Relaxed structures from a DFT study of an O vacancy near the interface of SiO2 on Si0.5Ge0.5(001) strained to Si

They can include metastable forms and reference structures, such as a clean host or a free molecule. Learned potentials proposed many of the starting structures, and made any amorphous part.

A periodic cell (Ge88H12O137Si178, charge +1, net moment 1 μB), relaxed in HSE06:
415
Lattice="10.8886 10.8886 0 -10.8886 10.8886 0 0.5626 0.159 30.5215" pbc="T T T"
O -8.024 8.16 0.158
O 2.865 8.156 0.151
O -2.512 2.663 0.274
O -2.515 13.559 0.277
Si 1.701 7.073 0.594
Si -6.95 9.317 0.64
Si 3.94 9.312 0.634
Si -6.476 15.042 0.627
Si 4.408 15.031 0.637
Si 1.701 17.964 0.598
Si -9.562 12.108 0.719
Si 1.321 12.111 0.715
Si -1.44 3.776 0.85
Si -3.382 7.337 0.779
Si -1.746 9.103 0.751
Si -3.599 12.422 0.776
Si 7.29 12.416 0.771
Si -3.381 18.227 0.783
Si -1.743 19.99 0.756
Si -1.443 14.671 0.854
Si 2.822 5.402 1.88
Ge -5.265 8.22 1.95
Si 2.819 16.288 1.88
Si -2.575 5.486 2.015
Ge 0.134 8.219 1.964
Ge 5.623 8.22 1.952
Si -8.077 10.864 2.024
Si 2.81 10.863 2.014
Ge -5.177 13.671 2.049
Si -2.576 16.378 2.021
Ge 0.136 19.107 1.972
Si -2.597 10.817 2.129
Si 8.291 10.815 2.13
Ge 5.714 13.663 2.05
Ge 0.119 2.63 2.178
Ge 0.119 13.521 2.175
Ge -6.68 6.768 3.32
Ge 4.209 6.77 3.324
Si 1.544 4.083 3.394
Ge -1.176 6.788 3.437
Si -9.401 9.538 3.436
Si 1.488 9.538 3.429
Ge -6.676 12.275 3.371
Ge 4.21 12.27 3.367
Si 1.544 14.97 3.391
Ge -1.176 17.678 3.444
Si -3.878 4.145 3.47
Si -4.007 9.55 3.482
Si 6.881 9.55 3.485
Si -3.878 15.035 3.474
Ge -1.258 12.16 3.563
Ge 9.628 12.159 3.567
Si -8.017 8.17 4.757
Si -2.588 8.189 4.798
Si 2.869 8.174 4.759
Si -8.007 13.652 4.801
Si 2.881 13.651 4.797
Ge -5.33 16.319 4.835
Ge 5.559 16.318 4.832
Si -2.588 19.079 4.804
Si -2.576 2.762 4.862
Ge 0.177 5.394 4.854
Ge 0.149 10.804 4.925
Ge -5.354 10.894 4.87
Ge 5.531 10.894 4.871
Si -2.573 13.649 4.86
Ge 0.179 16.276 4.85
Ge 0.147 21.691 4.929
Ge -3.916 6.815 6.225
Ge 1.565 6.812 6.229
Si -6.735 9.513 6.217
Si 4.148 9.518 6.221
Ge -9.342 12.26 6.231
Ge 1.546 12.262 6.228
Si -6.698 14.977 6.236
Si 4.188 14.977 6.233
Ge -3.917 17.705 6.23
Ge 1.568 17.691 6.222
Si -1.232 4.07 6.254
Si -1.283 9.49 6.264
Ge -3.926 12.273 6.253
Ge 6.955 12.276 6.255
Si -1.226 14.956 6.252
Si -1.283 20.378 6.272
Si -2.591 5.406 7.628
Ge -5.318 8.208 7.628
Ge 0.135 8.18 7.641
Ge 5.564 8.211 7.629
Si -8.045 10.847 7.634
Si 2.838 10.857 7.641
Si -2.584 16.291 7.624
Ge 0.14 19.052 7.634
Ge 0.148 2.739 7.659
Si 2.87 5.418 7.652
Si -2.596 10.858 7.65
Si 8.286 10.863 7.651
Ge 0.15 13.626 7.662
Ge -5.31 13.66 7.651
Ge 5.57 13.664 7.654
Si 2.871 16.305 7.653
Si 1.544 4.069 9.047
Ge -1.242 6.771 9.031
Si -3.939 9.534 9.047
Si 6.937 9.544 9.047
Ge -6.707 12.246 9.015
Ge 4.169 12.26 9.027
Ge -1.247 17.66 9.034
Si 1.504 20.407 9.036
Ge 4.19 6.819 9.063
Si 1.492 9.545 9.051
Ge -1.261 12.24 9.069
Ge 9.622 12.245 9.066
Si -3.909 14.979 9.052
Si 1.541 14.962 9.051
Si 6.967 14.983 9.057
Ge 4.201 17.7 9.064
Ge 0.15 5.385 10.441
Si -2.592 8.164 10.4
Si 2.819 8.214 10.446
Si 8.282 8.168 10.395
Ge -5.328 10.887 10.439
Ge 5.546 10.897 10.445
Si -8.01 13.622 10.446
Ge 0.142 16.271 10.447
Ge 0.132 10.873 10.505
Si -2.6 13.636 10.472
Si 2.871 13.645 10.469
Si 8.286 13.649 10.469
Ge -5.293 16.306 10.459
Ge 5.592 16.309 10.485
Si 2.844 19.096 10.451
Ge 0.132 21.728 10.461
Si -1.293 9.481 11.816
Si 9.579 9.492 11.8
Si -6.717 9.566 11.838
Si 4.12 9.595 11.825
Ge -9.329 12.222 11.848
Ge 1.534 17.663 11.846
Si -1.231 4.072 11.855
Si 4.211 4.071 11.85
Ge -3.872 6.797 11.875
Ge 1.532 6.774 11.853
Ge 6.978 6.822 11.864
Ge -3.978 12.28 11.88
Ge 1.549 12.294 11.912
Ge 6.901 12.299 11.875
Si -1.248 14.964 11.865
Si 4.198 14.968 11.892
Ge 0.169 2.724 13.225
Ge 0.059 8.112 13.216
Ge -5.297 8.245 13.183
Ge 5.512 8.25 13.158
Si -2.661 10.799 13.177
Si 8.211 10.812 13.166
Ge 0.06 19.012 13.188
Si -2.532 5.398 13.289
Si 2.905 5.399 13.252
Si -8.014 10.865 13.312
Si 2.848 10.895 13.338
Ge 0.134 13.685 13.331
Si -2.59 16.277 13.26
Si 2.89 16.322 13.299
Ge -5.352 13.671 13.358
Ge 5.55 13.689 13.386
Ge -1.291 12.132 14.522
Ge 9.617 12.139 14.48
Si 1.471 20.308 14.542
Si 1.572 4.054 14.626
Ge 4.244 6.849 14.619
Si 1.45 9.443 14.559
Si 6.811 9.583 14.6
Ge 4.308 17.728 14.629
Si -3.968 9.526 14.661
Si -3.899 15.019 14.729
Si 7.051 15.004 14.742
Ge -1.327 17.697 14.689
Ge -1.249 6.765 14.769
Ge -6.729 12.268 14.812
Ge 4.14 12.306 14.831
Si 1.551 15.052 14.761
Si 0.052 21.595 15.81
Si 0.054 10.723 15.876
Si 2.787 8.163 15.972
Si 8.118 8.228 15.957
Si -2.556 13.527 15.956
Si 8.395 13.506 15.981
Si 2.855 19.061 15.96
Ge 0.241 5.354 16.083
Ge -5.012 5.706 16.111
Ge 5.794 5.698 16.107
Si -2.628 8.227 16.084
Si 2.991 2.973 16.184
Ge -5.272 10.869 16.155
Ge 5.596 10.905 16.202
Si 2.99 13.894 16.255
Ge 0.06 16.444 16.299
O -9.831 11.688 16.637
O 1.096 11.768 16.589
Si -0.786 3.569 17.25
Si 9.395 9.662 17.178
Si 4.197 4.577 17.326
Si -0.857 14.45 17.254
Si 4.334 15.421 17.336
Si 1.817 6.565 17.383
Si -6.888 9.602 17.381
Si 3.966 9.592 17.366
Si -1.453 9.746 17.367
Si -3.595 12.027 17.421
Si 7.371 11.99 17.444
Si 2.032 17.475 17.462
Si 0.818 1.955 17.745
O 2.304 2.612 17.678
Si 0.798 12.884 17.723
O 2.277 13.561 17.739
Ge -3.923 7.173 17.802
Ge 6.921 7.167 17.755
O 3.054 5.619 17.89
O 8.46 10.824 17.888
O -2.48 10.922 17.902
O 3.19 16.464 17.937
H -7.822 10.544 18.051
H 3.054 10.535 18.068
O -0.851 19.494 18.307
Si -0.333 17.979 18.46
H -1.218 3.98 18.596
H -1.312 14.723 18.627
O 5.125 14.738 18.572
O -5.932 14.788 18.59
O 1.111 7.206 18.697
O -0.894 8.944 18.681
O -4.13 12.845 18.724
O 6.942 12.834 18.773
O 1.244 17.981 18.83
Si -5.529 8.555 18.915
Si 5.337 8.552 18.889
O 0.303 12.115 19.049
O 0.407 1.204 19.115
O -3.286 4.455 19.427
Si -0.237 7.668 19.444
Si -4.636 14.239 19.364
Si 6.416 14.235 19.394
O -3.419 15.315 19.363
O -1.277 17.067 19.377
O -1.267 6.407 19.482
Si -2.9 16.832 19.615
Si -2.839 6.007 19.675
O 5.963 9.843 19.698
O -4.955 9.861 19.743
O 4.774 7.537 20.049
O -6.112 7.533 20.06
Si 0.049 12.145 20.643
Si 0.108 1.379 20.691
O 0.183 8.156 20.923
O -5.095 13.992 20.871
O 5.897 13.988 20.883
O -1.534 12.107 21.023
O 9.411 12.125 21.024
O 0.642 2.832 21.1
Si -5.243 10.425 21.242
Si 5.748 10.394 21.213
O 0.713 10.791 21.241
O 0.719 13.503 21.164
O -3.07 17.142 21.205
O -3.118 6.311 21.253
O -6.255 11.678 21.31
O 4.759 11.661 21.302
O -10.012 11.07 21.48
O 3.309 13.823 21.507
O 3.228 2.975 21.561
Si -6.292 7.678 21.669
Si 4.645 7.684 21.663
Si 4.773 13.217 21.743
O 7.184 10.823 21.771
O -3.839 10.929 21.832
Si -6.204 13.233 21.76
O 1.669 5.096 21.876
Si 0.05 9.454 21.876
O 1.66 15.846 21.908
O 3.072 18.164 22.011
Si 0.312 20.505 21.964
Si 1.769 3.477 22.053
O 3.122 7.358 22.069
O -5.927 9.207 22.07
O 5.074 9.193 22.066
O -1.534 9.724 22.094
O 9.569 9.738 22.07
Si 8.717 11.12 22.1
Si -2.283 11.156 22.116
Si 1.84 14.227 22.065
O 5.601 6.647 22.431
O -5.326 6.69 22.488
Si -3.835 6.114 22.7
Si -3.802 16.96 22.656
Si 2.357 16.972 22.837
Si 2.392 6.154 22.856
O -3.862 15.41 23.128
O -3.877 4.559 23.156
O 0.768 9.189 23.285
O -5.674 13.42 23.276
O 5.251 13.413 23.273
O 0.913 20.18 23.434
O 1.41 2.977 23.541
O 3.508 5.282 23.633
O -2.133 11.826 23.566
O 8.786 11.779 23.563
O 1.575 13.701 23.563
O 3.491 16.17 23.658
O -3.1 17.819 23.831
O -3.132 6.963 23.883
O 1.315 17.616 23.878
O 1.396 6.751 23.965
Si -4.663 14.38 24.102
Si 6.241 14.383 24.112
H 1.892 3.311 24.301
H 2.008 14.112 24.315
Si 0.685 8.105 24.474
Si 0.7 18.976 24.495
O -0.853 18.711 24.739
O -0.834 7.746 24.793
O -3.668 13.435 24.945
O 7.262 13.438 24.923
Si -2.777 12.088 25.015
Si 8.131 12.075 25
Si 3.95 5.12 25.167
Si -2.271 7.219 25.23
O 5.36 15.225 25.175
O -5.518 15.254 25.16
Si 3.949 15.998 25.186
Si -2.265 18.119 25.186
O -3.676 10.8 25.448
O 7.206 10.806 25.438
O 2.774 4.205 25.813
O 1.378 8.699 25.784
O 2.767 15.088 25.828
O 4.073 6.566 25.855
O 4.083 17.44 25.879
O 1.385 19.382 25.881
O -2.138 5.815 26.038
O -1.546 12.337 26.028
O 9.358 12.315 26.022
O -2.087 16.727 26.008
O 7.947 8.356 26.141
O -2.904 8.368 26.187
O -5.418 8.814 26.225
O 5.443 8.836 26.226
H -8.08 10.543 26.335
Si -3.982 9.55 26.44
Si 6.891 9.553 26.423
H 2.868 10.638 26.422
O 0.806 2.662 26.658
O 0.794 13.556 26.675
Si 4.558 7.667 26.936
Si -6.298 7.652 26.951
Si -8.72 9.389 26.975
Si 2.169 9.468 26.961
Si -0.688 2.219 27.139
Si 2.074 3.55 27.114
Si -0.706 13.126 27.15
Si 2.065 14.439 27.13
O -1.475 3.601 27.481
Si -1.871 5.177 27.502
O -1.488 14.515 27.48
Si -1.87 16.096 27.484
O -7.579 8.398 27.601
O 3.257 8.402 27.56
O -7.713 13.507 27.831
O 3.167 13.506 27.845
O -3.963 10.171 27.942
O 6.931 10.167 27.929
O 5.34 15.044 27.938
O -5.548 15.054 27.925
O -5.417 6.834 28.045
O 5.425 6.849 28.042
O 1.653 4.744 28.103
O 1.113 9.966 28.084
O 1.648 15.639 28.113
O 1.131 20.819 28.094
O -0.655 6.023 28.19
O -0.659 16.929 28.194
O 5.419 12.349 28.283
O -5.463 12.359 28.283
O -3.248 16.278 28.303
O -0.496 1.167 28.364
O -3.231 5.337 28.354
O -0.527 12.076 28.378
Si -6.276 13.73 28.527
Si 4.608 13.72 28.536
Si 6.075 16.332 28.616
Si -4.827 16.353 28.597
Si -4.705 11.125 29.017
Si 6.187 11.116 29.009
Si 0.617 5.518 29.063
Si 0.136 10.769 29.087
Si 11.044 10.752 29.087
Si 0.611 16.418 29.067
O -0.971 9.746 29.697
O 9.928 9.741 29.701
O 1.447 6.699 29.789
O -5.774 10.229 29.843
O 5.123 10.214 29.834
O 1.443 17.598 29.792
H -3.114 7.253 29.873
H -3.11 18.14 29.876
O -3.615 11.794 29.994
O 7.276 11.787 29.987
O 0.029 4.476 30.136
O 4.428 14.042 30.113
O -6.461 14.056 30.103
O 0.021 15.378 30.139
H 2.492 2.255 30.241
H 2.483 13.142 30.232
O -5.082 16.27 30.203
O 5.798 16.262 30.218
O -9.933 11.216 30.406
O 0.936 11.226 30.41

A periodic cell (Ge88H12O137Si178), relaxed in HSE06:
415
Lattice="10.8886 10.8886 0 -10.8886 10.8886 0 0.5626 0.159 30.5215" pbc="T T T"
O -8.021 8.148 0.135
O 2.857 8.154 0.148
O -2.526 2.667 0.263
O -2.514 13.552 0.265
Si 1.691 7.074 0.596
Si -6.948 9.303 0.631
Si 3.934 9.309 0.633
Si -6.478 15.033 0.631
Si 4.413 15.038 0.632
Si 1.705 17.957 0.592
Si -9.554 12.08 0.668
Si 1.334 12.098 0.712
Si -1.726 19.995 0.741
Si -3.372 7.332 0.778
Si -1.736 9.1 0.751
Si -3.601 12.419 0.766
Si 7.285 12.417 0.771
Si -1.436 14.66 0.843
Si -3.371 18.231 0.771
Si -1.445 3.765 0.853
Si 2.812 5.392 1.872
Ge -5.26 8.212 1.945
Ge 5.625 8.214 1.941
Si 2.82 16.284 1.88
Si -2.568 5.482 2.021
Ge 0.138 8.22 1.977
Si -8.077 10.857 2.008
Si 2.816 10.859 2.024
Si -2.566 16.376 2.007
Ge 0.144 19.108 1.966
Si -2.598 10.814 2.122
Si 8.293 10.812 2.121
Ge -5.171 13.669 2.05
Ge 5.717 13.671 2.053
Ge 0.11 2.583 2.151
Ge 0.118 13.504 2.169
Ge -6.677 6.765 3.321
Ge 4.206 6.763 3.314
Si 1.536 4.054 3.369
Ge -1.172 6.786 3.445
Si -9.395 9.539 3.432
Si 1.492 9.539 3.439
Ge -6.676 12.27 3.363
Ge 4.215 12.274 3.371
Si 1.544 14.96 3.386
Ge -1.172 17.678 3.437
Si -3.873 4.147 3.477
Si -4.004 9.545 3.478
Si 6.883 9.544 3.476
Si -3.871 15.038 3.468
Ge 9.622 12.149 3.57
Ge -1.262 12.155 3.564
Ge 0.185 5.376 4.841
Si -8.012 8.173 4.757
Si -2.584 8.191 4.804
Si 2.876 8.169 4.758
Si -8.007 13.649 4.794
Si 2.884 13.652 4.802
Ge -5.326 16.321 4.83
Ge 0.184 16.277 4.845
Ge 5.563 16.321 4.838
Si -2.584 19.079 4.8
Si -2.571 2.761 4.865
Ge 0.15 10.806 4.931
Ge -5.35 10.893 4.865
Ge 5.541 10.894 4.867
Si -2.57 13.652 4.859
Ge 0.152 21.689 4.93
Ge -3.913 6.82 6.233
Ge 1.57 6.798 6.22
Si -6.731 9.516 6.218
Si 4.158 9.516 6.218
Ge -9.339 12.263 6.232
Ge -3.926 12.277 6.25
Ge 1.548 12.265 6.234
Si -6.697 14.978 6.232
Si 4.193 14.979 6.239
Ge -3.914 17.707 6.228
Ge 1.572 17.693 6.221
Si -1.223 4.069 6.255
Si -1.279 9.491 6.273
Ge 6.963 12.275 6.257
Si -1.222 14.96 6.251
Si -1.278 20.377 6.273
Si -2.578 5.409 7.628
Ge -5.316 8.216 7.635
Ge 0.144 8.167 7.636
Ge 5.574 8.216 7.633
Si -8.04 10.853 7.637
Si 2.848 10.855 7.637
Si -2.578 16.297 7.624
Ge 0.146 19.055 7.638
Ge 0.155 2.743 7.667
Si 2.879 5.421 7.656
Si -2.594 10.869 7.654
Si 8.296 10.866 7.656
Ge 0.154 13.635 7.666
Ge -5.307 13.664 7.65
Ge 5.58 13.665 7.656
Si 2.877 16.313 7.657
Ge -1.242 6.779 9.041
Si 1.509 9.528 9.041
Ge -6.706 12.257 9.02
Ge 4.178 12.26 9.024
Ge -1.241 17.663 9.039
Si 1.511 20.414 9.04
Si 1.547 4.08 9.054
Ge 4.204 6.821 9.071
Si 6.948 9.549 9.053
Si -3.94 9.55 9.052
Ge 9.631 12.249 9.077
Ge -1.258 12.251 9.074
Si -3.902 14.983 9.051
Si 1.546 14.971 9.054
Si 6.984 14.986 9.057
Ge 4.203 17.71 9.072
Si -2.597 8.18 10.407
Si 8.296 8.177 10.403
Ge 5.556 10.903 10.449
Si 2.885 2.751 10.454
Ge 0.153 5.397 10.455
Si 2.844 8.22 10.462
Ge -5.329 10.903 10.45
Ge 0.143 10.855 10.475
Si 2.881 13.645 10.458
Si -2.591 13.655 10.482
Si 8.296 13.655 10.483
Ge -5.272 16.315 10.468
Ge 0.152 16.283 10.457
Ge 5.609 16.317 10.475
Si 2.845 19.107 10.464
Ge 0.143 21.736 10.472
Si -1.29 9.498 11.814
Si 9.597 9.495 11.815
Si -1.233 4.091 11.877
Si 4.225 4.085 11.859
Ge -3.891 6.827 11.883
Ge 1.543 6.787 11.863
Si -6.727 9.593 11.852
Si 4.158 9.594 11.852
Ge -9.325 12.247 11.856
Ge -3.975 12.3 11.889
Ge 1.558 12.26 11.867
Ge 6.907 12.303 11.886
Si -1.23 14.974 11.881
Si 4.214 14.981 11.87
Ge -3.879 17.709 11.877
Ge 1.537 17.676 11.863
Ge 0.178 2.746 13.246
Ge 0.068 8.137 13.218
Ge -5.328 8.261 13.207
Ge 5.57 8.257 13.188
Si -2.658 10.815 13.182
Si 8.224 10.816 13.175
Ge 0.065 19.023 13.221
Si -2.549 5.432 13.293
Si 2.925 5.419 13.263
Si -8.02 10.9 13.333
Si 2.864 10.907 13.333
Ge 0.174 13.643 13.272
Si -2.539 16.318 13.297
Si 2.91 16.315 13.277
Ge -5.338 13.696 13.378
Ge 5.543 13.698 13.38
Ge -1.274 12.151 14.509
Ge 9.603 12.169 14.488
Si 1.598 4.076 14.643
Ge 4.271 6.865 14.633
Si 1.466 9.462 14.563
Si 1.459 20.353 14.563
Si -3.98 9.553 14.664
Si 6.898 9.553 14.653
Si -3.868 15.045 14.735
Si 1.575 14.996 14.679
Si 7.001 15.059 14.735
Ge 4.235 17.774 14.652
Ge -1.252 6.8 14.764
Ge -6.724 12.301 14.838
Ge 4.15 12.312 14.843
Ge -1.251 17.69 14.776
Si 10.934 10.76 15.843
Si 0.053 10.737 15.872
Si 8.364 13.572 15.943
Si 2.808 8.184 15.978
Si -2.509 13.565 15.958
Si 2.777 19.092 16.018
Ge 0.251 5.396 16.068
Ge -5.091 5.736 16.122
Ge 5.833 5.726 16.122
Si -2.643 8.251 16.083
Si 8.241 8.26 16.073
Ge 0.245 16.323 16.136
Si 3.012 3.01 16.233
Ge -5.26 10.904 16.181
Ge 5.609 10.894 16.169
Si 2.994 13.913 16.245
O 1.08 0.909 16.572
O 1.074 11.788 16.602
Si -0.817 3.631 17.217
Si -0.815 14.523 17.244
Si 9.424 9.79 17.326
Si 4.244 4.617 17.363
Si 1.835 6.585 17.383
Si -6.897 9.635 17.38
Si 3.998 9.599 17.379
Si -1.458 9.764 17.361
Si -3.561 12.08 17.416
Si 7.305 12.078 17.387
Si 4.203 15.533 17.374
Si 1.806 17.531 17.491
Si 0.789 2.028 17.708
O 2.281 2.678 17.717
Si 0.789 12.91 17.735
O 2.279 13.564 17.733
Ge -3.952 7.188 17.779
Ge 6.973 7.18 17.789
O 3.077 5.649 17.903
O -2.467 10.953 17.903
O 8.408 10.966 17.88
O 3.052 16.567 17.948
H -7.794 10.6 18.072
H 3.086 10.551 18.071
H -1.251 4.033 18.565
O -5.842 14.893 18.64
H -1.259 14.919 18.593
O 5.006 14.896 18.637
O -0.881 19.88 18.628
O 1.106 7.212 18.694
O -0.896 8.958 18.675
O -4.049 12.941 18.712
O 6.791 12.926 18.68
O 1.131 18.169 18.844
Si 5.354 8.528 18.908
Si -5.554 8.554 18.906
O 0.292 1.253 19.031
O 0.31 12.127 19.064
O -3.348 4.481 19.422
Si -0.251 7.671 19.426
Si -4.537 14.324 19.394
Si 6.312 14.305 19.368
O -1.288 6.416 19.451
O -3.315 15.399 19.46
Si -0.242 18.694 19.55
Si -2.867 6.028 19.644
O -1.263 17.401 19.591
Si -2.838 16.95 19.701
O -4.934 9.826 19.758
O 5.964 9.807 19.756
O -6.15 7.53 20.049
O 4.772 7.498 20.054
Si 0.045 1.144 20.618
Si 0.024 12.119 20.648
O 0.162 8.139 20.915
O -5.019 13.999 20.884
O 5.835 13.975 20.857
O -1.563 12.041 21.013
O 9.352 11.992 21.021
O 0.668 21.491 21.082
O 0.727 2.449 21.25
O -3.121 6.333 21.23
Si 5.642 10.372 21.243
O 0.706 10.771 21.245
O 0.645 13.482 21.218
Si -5.239 10.384 21.251
O 4.657 11.645 21.265
O -6.204 11.671 21.292
O -3.147 17.233 21.28
O -7.597 13.839 21.54
O 3.247 13.809 21.493
Si -0.038 20.075 21.51
Si 4.559 7.637 21.657
Si -6.319 7.654 21.658
Si -6.135 13.223 21.745
Si 4.713 13.199 21.709
O 1.576 4.881 21.947
Si 0.063 9.427 21.884
O 9.29 9.523 21.876
O -3.838 10.838 21.885
O 7.034 10.858 21.884
O 3.038 7.196 21.981
O 1.609 15.811 21.978
O 3.067 18.085 22.032
Si 1.81 3.265 22.111
O -5.984 9.191 22.065
O 4.901 9.175 22.057
Si 8.62 10.987 22.073
Si -2.285 11.112 22.139
Si 1.792 14.187 22.095
O -1.512 9.694 22.16
O -5.326 6.689 22.474
O 5.53 6.679 22.514
Si -3.84 6.104 22.666
Si -3.862 17.008 22.717
Si 2.321 6.019 22.827
Si 2.403 16.885 22.889
O 0.687 19.641 22.884
O -3.892 4.54 23.094
O 5.218 13.383 23.233
O -3.884 15.449 23.173
O 0.816 9.139 23.271
O -5.627 13.395 23.272
O 1.591 2.751 23.622
O 3.474 5.224 23.634
O 8.871 11.544 23.566
O -2.142 11.833 23.567
O 1.573 13.633 23.592
O 3.568 16.037 23.617
O 1.325 6.663 23.917
O -3.131 6.932 23.862
O -3.151 17.856 23.9
Si 6.262 14.326 24.034
O 1.461 17.495 24.049
Si -4.658 14.377 24.119
H 2.034 14.036 24.331
Si 0.688 18.892 24.31
H 2.008 3.209 24.355
Si 0.686 8.045 24.448
O 7.333 13.361 24.748
O -0.85 7.769 24.781
O -0.805 18.576 24.779
Si 8.179 12 24.945
Si -2.778 12.087 25.019
O -3.653 13.445 24.968
Si 3.932 5.101 25.164
Si -2.28 7.211 25.207
O 5.424 15.126 25.169
O -5.548 15.217 25.176
Si 4.02 15.915 25.155
Si -2.258 18.095 25.227
O -3.683 10.798 25.448
O 7.218 10.789 25.459
O 1.406 19.757 25.459
O 2.755 4.208 25.836
O 4.075 6.555 25.833
O 1.41 8.588 25.767
O 2.823 15.051 25.834
O 4.179 17.387 25.777
O -2.119 5.811 26.017
O -1.539 12.318 26.029
O 9.376 12.321 25.979
O -2.136 16.691 26.037
O -2.946 8.346 26.162
O 8.022 8.368 26.189
O -5.456 8.832 26.228
O 5.492 8.793 26.21
Si -4.004 9.544 26.43
Si 6.922 9.534 26.441
H 2.837 10.592 26.351
H -7.999 10.657 26.402
O 0.782 2.686 26.685
O 0.801 13.557 26.66
Si -8.763 9.466 26.784
Si -6.353 7.635 26.871
Si 4.581 7.644 26.916
Si 2.171 9.417 26.924
Si -0.716 2.224 27.129
Si 2.056 3.562 27.139
Si -0.691 13.108 27.144
Si 2.078 14.429 27.124
O 3.153 19.214 27.366
O -1.53 3.594 27.476
Si -1.905 5.178 27.49
O 3.292 8.398 27.544
O -1.481 14.487 27.493
Si -1.876 16.063 27.505
O -3.964 10.16 27.934
O 6.923 10.153 27.945
O -7.732 13.515 27.854
O 3.15 13.484 27.87
O -5.546 15.034 27.929
O 5.295 15.054 27.924
O 1.02 20.785 27.898
O -5.527 6.848 28.038
O 5.443 6.821 28.022
O 1.109 9.919 28.041
O 1.643 4.768 28.115
O 1.657 15.643 28.089
O -0.692 6.008 28.204
O -0.659 16.909 28.193
O -3.291 5.38 28.294
O 10.352 12.049 28.345
O -5.482 12.339 28.27
O 5.426 12.354 28.272
O -3.24 16.235 28.347
O -0.493 12.054 28.365
Si -6.281 13.716 28.53
Si 4.602 13.716 28.536
Si -4.825 16.33 28.604
Si 6.018 16.357 28.59
Si 11.052 10.728 28.996
Si -4.71 11.114 29.007
Si 6.178 11.116 29.011
Si 0.593 5.525 29.073
Si 0.167 10.741 29.066
Si 0.618 16.404 29.059
O -0.946 9.738 29.696
O 9.962 9.74 29.688
O 1.411 6.716 29.797
O -5.775 10.211 29.83
O 5.102 10.225 29.833
O 1.444 17.584 29.789
H -3.101 7.24 29.872
H -3.103 18.145 29.865
O -3.624 11.794 29.982
O 7.264 11.785 29.992
O 0.026 4.471 30.142
O -6.44 14.034 30.109
O 4.447 14.034 30.116
O 0.038 15.352 30.126
O -9.803 11.181 30.24
O -5.1 16.27 30.206
O 5.779 16.277 30.198
H 2.505 2.308 30.273
H 2.501 13.156 30.257
O 1.001 11.198 30.367
